Relaxed point defects in Na2ZnGeO4 (I-4)

Each is one defect in a periodic cell, named by the atoms that it adds and removes. Nearby atoms may have rearranged, and its site needn't be the most stable one. Unless it was free, the lattice is the bulk crystal's, which may come from another functional.

Na in place of one Ge atom (Ge7Na17O32Zn8, charge -2, atomic moments summing to 0.8 μB), relaxed in r2SCAN:
64
Lattice="-10.3354 0 0 0 -10.3354 0 -5.1677 -5.1677 7.7796" pbc="T T T"
Zn -2.516 -7.782 0.055
Zn -7.822 -7.714 0.055
Na -5.144 -10.217 0.163
Na -5.185 -5.292 0.191
O -3.37 -4.083 0.739
O -6.96 -1.08 0.742
O -8.796 -9.072 1.082
O -1.538 -6.428 1.083
O -8.792 -3.997 1.101
O -1.536 -1.163 1.114
O -3.448 -9.081 1.177
O -6.891 -6.425 1.187
Na -5.163 -2.582 1.227
Ge -7.807 -10.337 1.866
Na -5.168 -7.754 1.939
Ge -2.525 -5.161 1.867
Na -10.334 -2.584 1.945
Ge -2.578 -10.389 2.022
Ge -7.757 -5.106 2.02
O -6.497 -9.468 2.709
Na -10.339 -7.741 2.658
O -3.846 -6.027 2.697
O -8.915 -11.374 2.784
O -3.845 -11.376 2.807
O -11.753 -4.121 2.781
O -6.49 -4.118 2.803
O -11.838 -9.539 3.147
O -8.834 -5.949 3.148
Na -7.627 -7.762 3.708
Na -2.711 -7.726 3.704
Zn -5.202 -10.402 3.833
Zn -5.135 -5.095 3.83
Na -7.717 -12.897 3.909
Zn -10.236 -10.411 3.936
Zn -10.442 -5.087 3.949
Na -2.616 -2.602 3.906
O -9.125 -9.063 4.573
O -11.548 -6.441 4.572
O -4.277 -8.934 4.778
O -6.057 -6.562 4.779
O -11.256 -11.785 4.899
O -9.415 -3.71 4.906
O -6.126 -11.699 4.956
O -4.21 -3.799 4.954
Na -12.827 -10.247 5.652
Na -7.845 -5.252 5.652
Ge -5.167 -12.916 5.833
Na -10.339 -7.75 5.832
Ge -5.164 -7.747 5.762
Ge -10.335 -12.912 5.905
Na -7.833 -10.238 6.023
Na -12.833 -5.255 6.01
O -6.384 -13.873 6.713
O -14.284 -11.956 6.709
O -6.292 -8.668 6.766
O -14.37 -6.825 6.765
O -11.52 -13.803 6.89
O -9.149 -12.022 6.89
O -11.643 -8.962 7.098
O -9.02 -6.55 7.086
Zn -12.995 -7.85 7.72
Zn -7.666 -7.646 7.732
Na -5.189 -15.467 7.762
Na -15.481 -10.366 7.762

Zn in place of one O atom (Ge8Na16O31Zn9, charge +2), relaxed in r2SCAN:
64
Lattice="-10.3354 0 0 0 -10.3354 0 -5.1677 -5.1677 7.7796" pbc="T T T"
Zn -7.782 -7.765 0.03
Na -10.234 -5.176 0.099
Zn -2.529 -2.494 0.082
Na -5.179 -5.148 0.657
O -1.748 -6.207 0.797
O -8.728 -9.223 0.937
O -3.654 -9.105 0.853
O -8.567 -4.056 0.958
O -6.743 -1.18 0.951
O -6.841 -6.499 1.15
O -3.477 -3.819 1.146
O -1.597 -1.075 1.136
Na -10.3 -2.748 1.624
Na -10.371 -7.687 1.702
Ge -7.748 -10.376 1.866
Ge -2.712 -10.211 1.869
Ge -7.75 -5.232 2.004
Ge -2.556 -5.11 1.953
Na -5.201 -7.851 2.095
Na -5.177 -2.493 2.05
O -8.96 -11.39 2.727
O -11.838 -9.224 2.776
O -3.757 -6.096 2.824
O -3.797 -11.164 2.88
O -6.697 -9.447 2.948
O -8.98 -6.121 2.937
O -11.662 -4.252 2.901
O -6.524 -4.288 2.887
Zn -10.58 -10.58 3.089
Na -7.739 -2.588 3.836
Na -2.613 -2.566 3.784
Zn -5.232 -10.319 3.898
Na -7.722 -7.724 3.916
Zn -5.124 -5.189 3.925
Na -12.908 -7.67 4.018
Zn -10.334 -5.181 3.972
O -11.225 -11.566 4.798
O -6.096 -11.763 4.869
O -4.265 -8.936 4.884
O -4.221 -3.774 4.925
O -9.386 -3.711 4.919
O -6.064 -6.568 4.961
O -11.228 -6.547 5.069
Zn -10.097 -10.13 5.628
Ge -10.38 -12.877 5.769
Ge -5.18 -12.93 5.845
Ge -10.191 -7.789 5.815
Na -7.716 -5.12 5.764
Na -13.07 -10.342 5.892
Ge -5.11 -7.744 5.893
Na -12.933 -5.133 5.903
Na -7.327 -10.451 6.273
O -11.58 -13.765 6.681
O -9.304 -11.716 6.669
O -9.003 -6.807 6.712
O -6.419 -13.802 6.789
O -14.369 -12.002 6.839
O -11.337 -8.828 6.848
O -14.199 -6.854 6.792
O -6.212 -8.609 6.993
Na -10.374 -5.183 7.538
Na -5.184 -5.183 7.608
Zn -7.842 -12.862 7.746
Zn -12.794 -7.807 7.771

Zn in place of one O atom (Ge8Na16O31Zn9, charge -2), loosely relaxed in r2SCAN:
64
Lattice="-10.3354 0 0 0 -10.3354 0 -5.1677 -5.1677 7.7796" pbc="T T T"
Zn -7.741 -7.625 0.036
Zn -2.635 -7.895 0.081
Na -10.382 -0.125 0.15
Na -10.159 -5.295 0.383
O -6.823 -1.111 0.85
O -8.716 -9.096 0.882
O -8.486 -3.954 0.873
O -3.644 -9.22 1.032
O -1.707 -6.405 0.999
O -1.805 -1.27 1.022
O -3.6 -4.064 1.071
O -6.737 -6.367 1.18
Na -10.441 -2.748 1.512
Ge -7.864 -10.367 1.816
Na -5.187 -2.504 1.752
Ge -2.729 -10.427 1.974
Ge -2.623 -5.222 1.992
Ge -7.683 -5.07 1.971
Na -10.413 -7.877 2.051
Na -5.076 -7.788 2.053
O -9.129 -11.518 2.312
O -9.03 -5.966 2.739
O -6.64 -9.46 2.76
O -11.692 -4.243 2.768
O -11.913 -9.471 2.935
O -3.894 -11.334 2.975
O -3.728 -6.157 3.026
O -6.558 -4.174 3.008
Na -7.658 -7.588 3.508
Zn -10.269 -10.445 3.629
Na -7.874 -12.761 3.832
Na -2.584 -2.652 3.809
Zn -5.351 -10.377 3.914
Zn -10.36 -5.089 3.932
Zn -5.164 -5.194 3.98
Na -12.827 -7.708 4.212
O -11.262 -11.791 4.774
O -4.363 -8.926 4.804
O -6.144 -11.83 4.949
O -6.19 -6.607 4.944
O -9.346 -3.737 4.946
Zn -8.807 -9.35 5.043
O -4.206 -3.795 4.957
O -11.353 -6.203 5.14
Na -12.917 -10.313 5.53
Ge -10.208 -7.525 5.733
Ge -10.328 -12.872 5.825
Ge -5.152 -12.957 5.893
Ge -5.216 -7.793 5.88
Na -7.798 -5.198 5.97
Na -12.99 -5.037 6.085
O -11.502 -8.622 6.527
Na -7.257 -10.679 6.606
O -14.318 -6.787 6.679
O -11.573 -13.717 6.766
O -14.325 -11.92 6.776
O -6.303 -13.896 6.895
O -9.193 -12.042 6.916
O -6.093 -8.685 7.148
O -9.284 -6.674 7.077
Na -10.387 -10.265 7.647
Zn -7.875 -7.878 7.646
Zn -12.828 -7.697 7.593
Na -10.463 -15.357 7.706

Zn in place of one O atom (Ge8Na16O31Zn9, charge -4), loosely relaxed in r2SCAN:
64
Lattice="-10.3354 0 0 0 -10.3354 0 -5.1677 -5.1677 7.7796" pbc="T T T"
Zn -2.496 -7.906 -0.001
Zn -7.737 -7.743 0.045
Zn -7.694 -2.332 0.158
Na -10.294 -10.413 0.323
Na -10.128 -5.318 0.356
Na -5.504 -10.266 0.526
O -1.884 -1.284 0.735
O -3.538 -9.254 0.856
O -6.756 -6.213 0.875
O -8.709 -9.036 1.047
O -1.647 -6.424 0.97
O -3.572 -4.106 0.967
O -8.596 -3.866 1.035
Na -4.985 -7.587 1.469
Na -10.555 -2.686 1.481
O -7.019 -1.185 1.558
Na -5.155 -2.57 1.731
Ge -2.688 -10.477 1.823
Ge -2.601 -5.231 1.922
Ge -7.657 -5.069 1.904
Na -10.32 -7.889 2.277
O -9.48 -11.346 2.428
Ge -8.002 -10.099 2.394
O -6.227 -9.174 2.478
O -8.919 -6.031 2.732
O -11.693 -4.256 2.744
O -11.904 -9.536 2.831
O -3.858 -11.336 2.854
O -3.739 -6.184 2.914
O -6.485 -4.245 2.947
Na -7.304 -7.502 3.502
Na -7.875 -2.411 3.556
Na -2.588 -2.637 3.726
Zn -5.295 -10.251 3.779
Zn -10.293 -5.125 3.869
Zn -10.459 -10.537 3.957
Na -12.919 -7.835 4.02
Zn -5.12 -5.233 3.973
O -6.067 -11.796 4.837
O -11.424 -6.343 4.841
Zn -8.807 -9.211 4.916
O -4.145 -3.782 4.859
O -9.334 -3.746 4.896
O -11.462 -11.946 5.011
O -4.289 -8.965 4.952
O -6.067 -6.545 5.076
Ge -10.366 -7.587 5.735
Ge -5.107 -12.945 5.791
Na -12.943 -10.29 5.826
Ge -10.345 -13.004 5.904
Na -12.936 -5.106 5.946
Ge -5.129 -7.78 5.986
Na -7.882 -5.278 6.204
Na -7.275 -10.684 6.453
O -11.703 -8.475 6.7
O -6.235 -13.916 6.779
O -14.304 -11.968 6.758
O -14.28 -6.73 6.812
O -11.502 -13.932 6.892
O -9.217 -12.147 6.998
O -6.035 -8.728 7.183
O -9.592 -6.694 7.154
Na -10.328 -10.198 7.349
Zn -8 -7.996 7.296

Zn in place of one O atom (Ge8Na16O31Zn9, charge +3, atomic moments summing to 0.7 μB), loosely relaxed in r2SCAN:
64
Lattice="-10.3354 0 0 0 -10.3354 0 -5.1677 -5.1677 7.7796" pbc="T T T"
Zn -7.773 -7.775 0.032
Zn -7.684 -2.622 0.026
Na -10.241 -5.19 0.075
Zn -2.485 -2.473 0.135
O -1.748 -6.191 0.792
Na -5.147 -5.201 0.774
O -8.72 -9.264 0.893
O -3.61 -9.076 0.922
O -8.534 -4.107 0.877
O -6.714 -1.217 0.92
O -3.484 -3.799 1.123
O -6.832 -6.543 1.19
O -1.564 -1.061 1.199
Na -10.275 -2.792 1.61
Na -10.374 -7.712 1.657
Ge -7.741 -10.407 1.827
Ge -2.685 -10.194 1.936
Ge -2.557 -5.088 1.936
Ge -7.75 -5.249 1.989
Na -5.176 -7.859 2.136
Na -5.172 -2.498 2.128
O -8.935 -11.435 2.696
O -3.769 -6.065 2.8
O -3.787 -11.16 2.911
O -6.693 -9.47 2.899
O -11.792 -9.238 2.861
O -9.01 -6.116 2.903
O -6.545 -4.291 2.879
O -11.664 -4.222 2.877
Zn -10.573 -10.661 3.043
Na -7.67 -7.693 3.79
Na -2.616 -2.577 3.782
Zn -5.257 -10.324 3.89
Zn -5.132 -5.182 3.926
Zn -10.329 -5.136 3.921
Na -7.724 -2.584 3.865
Na -12.933 -7.641 3.989
O -11.224 -11.596 4.783
O -4.296 -8.914 4.836
O -6.099 -11.752 4.887
O -4.234 -3.762 4.906
O -9.369 -3.72 4.909
O -6.079 -6.557 4.952
O -11.258 -6.49 5.042
Na -7.693 -5.094 5.731
Ge -10.369 -12.904 5.765
Ge -5.183 -12.931 5.85
Na -13.18 -10.383 5.786
Zn -10.281 -10.205 5.788
Ge -5.122 -7.738 5.871
Ge -10.242 -7.628 5.891
Na -12.959 -5.094 5.911
Na -7.337 -10.446 6.29
O -11.561 -13.776 6.693
O -9.316 -11.719 6.676
O -14.185 -6.859 6.75
O -8.976 -6.771 6.742
O -6.421 -13.806 6.792
O -14.365 -12.02 6.85
O -11.288 -8.84 6.785
O -6.209 -8.59 6.996
Na -5.195 -5.203 7.585
Na -10.346 -5.107 7.656
Zn -7.819 -12.863 7.766

Zn in place of one O atom (Ge8Na16O31Zn9, charge +1, atomic moments summing to 0.6 μB), loosely relaxed in r2SCAN:
64
Lattice="-10.3354 0 0 0 -10.3354 0 -5.1677 -5.1677 7.7796" pbc="T T T"
Zn -2.582 -2.516 0.047
Zn -7.777 -7.726 0.055
Na -10.214 -5.191 0.14
Na -5.221 -5.122 0.529
O -1.73 -6.251 0.831
O -8.72 -9.206 0.926
O -3.642 -9.145 0.905
O -8.497 -4.05 0.881
O -6.725 -1.186 0.911
O -3.509 -3.862 1.119
O -1.631 -1.128 1.139
O -6.828 -6.485 1.2
Na -10.288 -2.741 1.52
Ge -7.748 -10.397 1.824
Na -10.383 -7.715 1.768
Ge -2.698 -10.256 1.909
Ge -2.562 -5.122 1.941
Ge -7.747 -5.194 2.009
Na -5.176 -2.496 2.044
Na -5.18 -7.845 2.086
O -8.98 -11.457 2.578
O -11.816 -9.28 2.812
O -11.651 -4.214 2.818
O -3.798 -11.192 2.925
O -6.69 -9.469 2.906
O -9.017 -6.058 2.907
O -3.737 -6.099 2.859
O -6.549 -4.254 2.933
Zn -10.518 -10.611 3.221
Na -2.592 -2.584 3.792
Na -7.781 -12.872 3.863
Zn -5.246 -10.323 3.904
Na -7.778 -7.755 3.869
Zn -5.133 -5.198 3.92
Zn -10.376 -5.122 3.974
Na -12.871 -7.664 4.062
O -11.26 -11.62 4.846
O -6.104 -11.764 4.893
O -4.271 -8.935 4.882
O -6.084 -6.595 4.934
O -4.234 -3.768 4.912
O -9.392 -3.697 4.945
O -11.339 -6.341 5.154
Zn -9.908 -10.124 5.57
Ge -10.174 -7.654 5.628
Ge -10.389 -12.88 5.828
Na -7.724 -5.127 5.759
Ge -5.177 -12.932 5.856
Na -13.009 -10.332 5.852
Ge -5.127 -7.752 5.891
Na -13.003 -5.075 5.988
Na -7.315 -10.486 6.34
O -11.59 -13.77 6.744
O -11.289 -8.78 6.674
O -9.031 -6.771 6.734
O -6.395 -13.823 6.812
O -14.356 -11.989 6.827
O -9.313 -11.814 6.814
O -14.228 -6.854 6.8
O -6.208 -8.619 7.013
Na -10.374 -5.183 7.518
Zn -12.722 -7.802 7.664
Na -5.211 -5.206 7.7
Zn -7.849 -12.906 7.766

Zn in place of one O atom (Ge8Na16O31Zn9, charge -1, atomic moments summing to 0.5 μB), loosely relaxed in r2SCAN:
64
Lattice="-10.3354 0 0 0 -10.3354 0 -5.1677 -5.1677 7.7796" pbc="T T T"
Zn -2.639 -7.888 0.078
Zn -7.744 -7.644 0.051
Na -10.37 -0.092 0.13
Na -10.18 -5.275 0.33
O -8.495 -3.956 0.84
O -8.718 -9.095 0.944
O -6.807 -1.119 0.854
O -1.709 -6.391 0.972
O -3.589 -4.057 1.018
O -3.616 -9.21 1.066
O -1.752 -1.229 1.075
O -6.752 -6.372 1.187
Na -10.406 -2.746 1.486
Ge -7.838 -10.379 1.823
Na -5.184 -2.513 1.786
Ge -2.702 -10.398 2.017
Na -10.427 -7.841 2.009
Na -5.076 -7.782 2.037
Ge -2.621 -5.208 1.963
Ge -7.702 -5.065 1.952
O -9.1 -11.519 2.355
O -9.047 -5.954 2.729
O -11.702 -4.22 2.743
O -6.657 -9.476 2.816
O -3.865 -11.322 2.995
O -11.856 -9.465 2.97
O -3.732 -6.13 3.001
O -6.571 -4.173 2.989
Na -7.623 -7.543 3.459
Zn -10.348 -10.613 3.609
Na -2.608 -2.675 3.833
Na -7.851 -12.777 3.864
Zn -5.327 -10.381 3.931
Zn -10.369 -5.064 3.909
Zn -5.174 -5.183 3.959
Na -12.846 -7.699 4.197
O -11.311 -11.827 4.825
O -4.355 -8.927 4.826
Zn -8.884 -9.398 4.924
O -6.184 -6.603 4.925
O -6.143 -11.81 4.975
O -4.228 -3.801 4.966
O -9.359 -3.737 4.953
O -11.344 -6.218 5.106
Na -12.93 -10.319 5.593
Ge -10.194 -7.526 5.686
Ge -5.159 -12.954 5.905
Ge -10.34 -12.894 5.859
Ge -5.217 -7.777 5.87
Na -7.776 -5.184 5.936
Na -12.986 -5.047 6.068
O -11.471 -8.608 6.515
Na -7.311 -10.668 6.589
O -14.328 -6.797 6.707
O -11.557 -13.755 6.821
O -14.323 -11.939 6.794
O -6.315 -13.89 6.898
O -9.205 -12.039 6.926
O -9.234 -6.705 7.028
O -6.178 -8.668 7.08
Zn -12.808 -7.703 7.581
Na -10.413 -15.394 7.722
Na -10.411 -10.278 7.667
Zn -7.837 -7.799 7.752

Zn in place of one O atom (Ge8Na16O31Zn9, charge -3, atomic moments summing to 0.5 μB), relaxed in r2SCAN:
64
Lattice="-10.3354 0 0 0 -10.3354 0 -5.1677 -5.1677 7.7796" pbc="T T T"
Zn -2.486 -7.896 0.024
Zn -7.738 -7.764 0.025
Zn -7.672 -2.361 0.065
Na -10.179 -5.318 0.239
Na -10.286 -10.43 0.283
Na -5.442 -10.333 0.414
O -3.523 -9.258 0.884
O -6.758 -6.274 0.941
O -8.581 -3.934 0.863
O -1.818 -1.262 0.935
O -8.716 -9.051 1.035
O -1.672 -6.381 0.984
O -3.611 -4.071 1.031
Na -4.969 -7.621 1.506
Na -10.5 -2.753 1.499
O -6.995 -1.209 1.454
Ge -2.695 -10.422 1.927
Ge -7.698 -5.073 1.868
Ge -2.624 -5.213 1.971
Na -5.209 -2.596 1.991
Na -10.346 -7.841 2.213
Ge -7.967 -10.147 2.309
O -9.416 -11.419 2.399
O -6.245 -9.245 2.454
O -8.966 -6.002 2.714
O -11.732 -4.226 2.802
O -3.862 -11.309 2.928
O -11.906 -9.476 2.932
O -3.756 -6.185 2.953
O -6.566 -4.246 2.955
Na -7.309 -7.492 3.344
Na -7.872 -12.738 3.632
Zn -10.479 -10.604 3.8
Zn -5.333 -10.254 3.828
Na -2.565 -2.589 3.826
Zn -10.301 -5.096 3.869
Zn -5.174 -5.233 3.962
Na -12.938 -7.799 4.126
Zn -8.726 -9.297 4.736
O -4.186 -3.781 4.822
O -6.106 -11.796 4.87
O -11.326 -6.385 4.853
O -9.342 -3.704 4.883
O -4.334 -8.979 4.985
O -6.147 -6.569 5.032
O -11.386 -11.829 5.056
Ge -10.273 -7.664 5.677
Ge -5.123 -12.954 5.795
Ge -10.328 -12.979 5.921
Na -12.967 -10.269 5.88
Na -12.927 -5.122 5.853
Ge -5.19 -7.768 5.963
Na -7.847 -5.205 6.071
Na -7.344 -10.657 6.503
O -11.617 -8.5 6.643
O -14.288 -11.989 6.734
O -11.51 -13.935 6.842
O -6.239 -13.928 6.8
O -14.295 -6.744 6.754
O -9.211 -12.127 7.023
O -9.403 -6.705 6.991
O -6.163 -8.665 7.161
Na -10.345 -10.206 7.448
Zn -7.941 -7.842 7.628

Ge in place of one O atom (Ge9Na16O31Zn8, charge +2), loosely relaxed in r2SCAN:
64
Lattice="-10.3354 0 0 0 -10.3354 0 -5.1677 -5.1677 7.7796" pbc="T T T"
Zn -7.68 -2.695 0.026
Na -5.145 -10.392 0.144
Na -5.272 -5.182 0.228
Zn -2.607 -2.463 0.167
O -8.645 -9.333 0.687
Na -10.312 -7.81 0.753
O -1.644 -6.258 0.811
O -3.462 -9.139 1.035
O -3.534 -3.955 1.025
O -8.672 -4.059 1.077
O -6.806 -1.314 1.07
O -6.916 -6.488 1.214
O -1.61 -1.113 1.225
Ge -7.767 -10.368 1.83
Na -5.099 -7.783 1.819
Na -10.332 -2.653 1.816
Ge -2.566 -5.175 1.888
Ge -2.643 -10.288 2.088
Ge -7.767 -5.197 2.076
Na -5.163 -2.62 2.052
O -6.588 -9.398 2.735
O -3.733 -6.147 2.818
O -11.723 -4.241 2.845
O -3.852 -11.263 2.93
O -8.963 -11.205 2.86
O -6.551 -4.273 2.96
O -8.902 -6.035 3.23
O -11.945 -9.398 3.284
Ge -10.259 -7.673 3.368
Zn -10.462 -10.546 3.743
Na -7.748 -12.855 3.808
Na -7.404 -7.67 3.757
Na -2.578 -2.599 3.815
Zn -5.301 -10.339 3.862
Zn -5.091 -5.211 3.878
Zn -10.385 -4.918 4.005
Na -2.815 -7.657 4.196
O -11.144 -6.681 4.744
O -4.205 -3.758 4.829
O -11.297 -11.776 4.93
O -6.169 -11.725 4.92
O -9.328 -3.651 4.942
O -4.394 -9.025 4.976
O -6.035 -6.505 5.014
Ge -5.167 -12.928 5.747
Na -12.93 -10.33 5.653
Na -7.772 -5.157 5.746
Ge -10.31 -12.876 5.913
Ge -10.138 -7.943 5.861
Ge -5.186 -7.764 5.929
Na -13.002 -5.068 6.111
Na -7.604 -10.414 6.293
O -11.459 -8.75 6.748
O -11.427 -13.889 6.843
O -6.314 -13.842 6.785
O -14.323 -12.035 6.769
O -14.205 -6.915 6.769
O -9.161 -6.807 6.827
O -9.22 -11.912 6.917
O -6.359 -8.57 6.981
Na -15.393 -10.258 7.641
Na -5.254 -5.332 7.626
Zn -12.85 -12.921 7.728
Zn -7.785 -12.939 7.74

Ge in place of one O atom (Ge9Na16O31Zn8, charge -2), loosely relaxed in r2SCAN:
64
Lattice="-10.3354 0 0 0 -10.3354 0 -5.1677 -5.1677 7.7796" pbc="T T T"
Zn -2.513 -7.902 0.022
Na -0.069 -0.047 0.067
Na -10.193 -5.253 0.244
Na -5.319 -10.208 0.272
O -8.774 -9.063 0.898
O -8.635 -3.878 0.945
O -6.968 -1.153 0.892
O -3.493 -9.206 1.022
O -1.667 -6.39 0.95
O -6.787 -6.277 1.016
O -3.579 -4.086 1
O -1.769 -1.225 1.026
Na -4.977 -7.608 1.552
Na -10.443 -2.648 1.621
Na -5.202 -2.511 1.678
Ge -7.878 -10.288 1.855
Ge -2.604 -5.226 1.944
Ge -7.704 -5.016 1.901
Ge -2.661 -10.404 2.027
Na -10.298 -7.864 2.286
O -9.117 -11.369 2.549
O -6.415 -9.414 2.457
O -8.958 -5.953 2.748
O -11.702 -4.259 2.78
O -3.742 -6.159 2.946
O -6.516 -4.149 2.897
O -3.879 -11.315 2.958
O -11.887 -9.5 3.075
Na -7.279 -7.461 3.213
Na -7.847 -12.812 3.803
Zn -5.36 -10.301 3.833
Na -2.57 -2.641 3.764
Zn -10.282 -10.427 3.942
Zn -5.15 -5.161 3.922
Zn -10.323 -5.129 3.894
Na -12.94 -7.731 4.192
Ge -8.708 -8.977 4.845
O -11.301 -11.86 4.888
O -6.164 -11.754 4.892
O -4.427 -8.928 4.866
O -6.176 -6.501 4.934
O -9.359 -3.76 4.941
O -4.181 -3.753 4.871
O -11.312 -6.356 5
Na -12.977 -10.325 5.51
Ge -5.153 -12.915 5.783
Ge -10.306 -7.649 5.827
Ge -10.341 -12.959 5.894
Ge -5.286 -7.738 5.868
Na -7.892 -5.281 5.943
Na -12.931 -5.088 5.995
Na -7.416 -10.616 6.526
O -11.7 -8.618 6.554
O -14.372 -6.731 6.645
O -6.311 -13.896 6.726
O -14.326 -11.914 6.696
O -11.548 -13.828 6.863
O -9.228 -12.131 7.015
O -6.162 -8.607 7.153
O -9.439 -6.738 7.18
Na -10.368 -10.221 7.437
Zn -12.977 -7.679 7.62
Zn -7.894 -7.809 7.681
Zn -12.955 -12.815 7.763

Ge in place of one O atom (Ge9Na16O31Zn8, charge +3, atomic moments summing to 0.7 μB), loosely relaxed in r2SCAN:
64
Lattice="-10.3354 0 0 0 -10.3354 0 -5.1677 -5.1677 7.7796" pbc="T T T"
Zn -7.732 -2.679 0.082
Na -5.162 -10.296 0.183
Na -5.254 -5.223 0.246
Zn -2.559 -2.464 0.215
O -8.679 -9.315 0.787
O -1.709 -6.246 0.805
Na -10.396 -7.812 0.86
O -3.432 -9.113 1.007
O -8.689 -4.114 1.013
O -3.574 -3.907 1.036
O -6.763 -1.306 1.021
O -6.891 -6.52 1.239
O -1.557 -1.107 1.254
Ge -7.741 -10.4 1.836
Na -5.062 -7.785 1.779
Na -10.317 -2.713 1.759
Ge -2.617 -5.158 1.878
Ge -2.574 -10.227 2.049
Ge -7.807 -5.236 2.033
Na -5.174 -2.584 2.183
O -6.543 -9.43 2.715
O -8.905 -11.314 2.832
O -3.796 -6.122 2.801
O -11.761 -4.253 2.842
O -3.717 -11.145 3.021
O -9.051 -6.173 3.048
O -6.669 -4.328 3.023
O -11.68 -9.239 3.051
Zn -10.478 -10.703 3.588
Ge -10.025 -7.898 3.557
Na -7.226 -7.575 3.584
Na -2.584 -2.601 3.807
Na -7.756 -12.892 3.914
Zn -5.256 -10.298 3.889
Zn -5.128 -5.197 3.897
Zn -10.419 -4.986 3.947
Na -2.772 -7.671 4.056
O -11.079 -6.797 4.714
O -4.233 -3.726 4.807
O -11.331 -11.758 4.888
O -6.133 -11.702 4.909
O -9.4 -3.716 4.918
O -4.351 -8.956 4.965
O -6.048 -6.473 5.066
Na -12.986 -10.378 5.736
Ge -5.165 -12.909 5.772
Na -7.76 -5.113 5.782
Ge -10.36 -12.891 5.862
Ge -5.173 -7.738 5.949
Ge -10.227 -7.819 6.078
Na -13.062 -5.036 6.092
Na -7.61 -10.393 6.216
O -11.479 -13.874 6.817
O -6.327 -13.823 6.783
O -14.342 -12.041 6.828
O -9.243 -11.915 6.826
O -11.485 -8.774 6.818
O -14.217 -6.886 6.821
O -9.142 -6.733 6.912
O -6.354 -8.567 6.981
Na -5.254 -5.299 7.623
Zn -7.809 -12.9 7.677
Na -5.131 -10.293 7.659
Zn -12.883 -12.943 7.772

Ge in place of one O atom (Ge9Na16O31Zn8, charge +1, atomic moments summing to 0.7 μB), relaxed in r2SCAN:
64
Lattice="-10.3354 0 0 0 -10.3354 0 -5.1677 -5.1677 7.7796" pbc="T T T"
Zn -2.538 -7.787 0.049
Na -5.111 -5.233 0.097
Na -10.377 -10.404 0.23
Zn -2.666 -2.422 0.218
O -8.544 -9.196 0.741
O -1.666 -6.131 0.706
Na -9.98 -7.242 0.94
O -6.781 -1.183 0.943
O -3.537 -9.172 0.996
O -6.766 -6.353 1.012
O -8.68 -3.948 1.001
O -3.529 -3.929 1.122
O -1.702 -1.108 1.351
Ge -7.701 -10.305 1.849
Ge -2.54 -5.172 1.933
Ge -7.727 -5.144 1.907
Na -5.244 -2.613 1.919
Na -5.134 -7.771 1.973
Ge -2.825 -10.318 2.139
Na -10.34 -2.625 2.154
O -8.863 -11.231 2.839
O -3.709 -6.169 2.843
O -8.921 -6.142 2.765
O -4.021 -11.324 2.948
O -6.602 -9.35 2.864
O -6.554 -4.238 2.877
O -11.719 -4.356 3.003
Ge -10.901 -8.355 3.083
O -12.418 -9.373 3.488
Na -7.756 -7.709 3.825
Zn -5.122 -5.179 3.809
Na -2.576 -2.595 3.819
Zn -10.278 -5.31 3.879
Na -7.709 -2.568 3.864
Zn -5.341 -10.329 3.99
Zn -9.923 -10.334 4.183
Na -13.233 -7.498 4.504
O -10.97 -7.128 4.571
O -11.084 -11.786 4.749
O -6.117 -6.544 4.836
O -9.322 -3.878 4.831
O -4.256 -3.746 4.817
O -6.199 -11.726 5.051
O -4.451 -9.039 5.151
Na -12.826 -10.337 5.604
Ge -10.232 -12.992 5.751
Ge -5.149 -12.932 5.824
Ge -10.068 -8.187 5.882
Ge -5.288 -7.672 5.919
Na -7.686 -5.156 5.856
Na -13.164 -4.907 6.192
Na -7.577 -10.401 6.389
O -11.444 -13.896 6.667
O -14.224 -11.998 6.703
O -9.15 -6.866 6.731
O -14.292 -6.775 6.707
O -9.116 -12.058 6.764
O -11.505 -8.747 6.813
O -6.221 -13.866 6.908
O -6.43 -8.461 7
Na -4.98 -10.1 7.406
Zn -12.72 -12.867 7.679
Zn -12.899 -7.751 7.749
Na -10.31 -5.219 7.692

Ge in place of one Na atom (Ge9Na15O32Zn8, charge +3), loosely relaxed in r2SCAN:
64
Lattice="-10.3354 0 0 0 -10.3354 0 -5.1677 -5.1677 7.7796" pbc="T T T"
Ge -0.031 -10.325 0.002
Na -5.19 -5.171 0.029
Na -5.179 -10.324 0.056
Zn -2.66 -7.67 0.08
Zn -7.715 -2.67 0.087
O -8.996 -9.467 0.841
O -1.394 -0.856 0.84
O -1.642 -6.316 0.95
O -6.884 -1.191 0.945
O -3.506 -9.117 0.981
O -8.736 -4.014 0.96
O -3.524 -3.928 1.028
O -6.858 -6.395 1.061
Ge -2.592 -5.153 1.928
Na -5.165 -2.562 1.923
Ge -7.837 -10.463 1.967
Ge -2.543 -10.196 1.977
Na -5.218 -7.758 1.953
Ge -7.789 -5.167 1.956
Na -10.396 -7.624 2.053
Na -10.31 -2.701 2.059
O -3.708 -11.217 2.836
O -6.666 -9.459 2.836
O -3.788 -6.122 2.817
O -6.599 -4.187 2.844
O -9.016 -11.326 2.934
O -11.697 -9.338 2.945
O -8.947 -6.076 2.94
O -11.767 -4.239 2.902
Na -7.795 -7.77 3.847
Zn -5.182 -5.155 3.766
Na -7.769 -12.93 3.94
Zn -5.184 -10.332 3.897
Na -2.615 -7.713 3.912
Zn -10.378 -5.162 3.903
Na -2.579 -2.576 3.864
Zn -10.353 -10.332 4.014
O -6.173 -6.514 4.817
O -11.326 -11.734 4.947
O -9.39 -8.923 4.942
O -11.29 -6.573 4.89
O -4.196 -3.823 4.854
O -9.444 -3.749 4.871
O -6.071 -11.804 4.956
O -4.3 -8.85 4.952
Na -7.896 -5.225 5.654
Ge -5.058 -12.974 5.817
Ge -10.355 -12.922 5.845
Na -12.938 -10.301 5.849
Ge -10.357 -7.736 5.847
Ge -5.317 -7.679 5.807
Na -12.831 -5.127 5.767
Na -7.769 -10.342 5.864
O -9.136 -11.987 6.748
O -11.512 -13.872 6.831
O -14.317 -12.018 6.823
O -11.563 -8.676 6.764
O -6.389 -8.629 6.823
O -9.193 -6.776 6.815
O -6.055 -14.123 6.946
O -14.668 -6.517 6.94
Zn -12.862 -12.864 7.711
Na -5.188 -10.327 7.709
Zn -7.841 -7.772 7.711
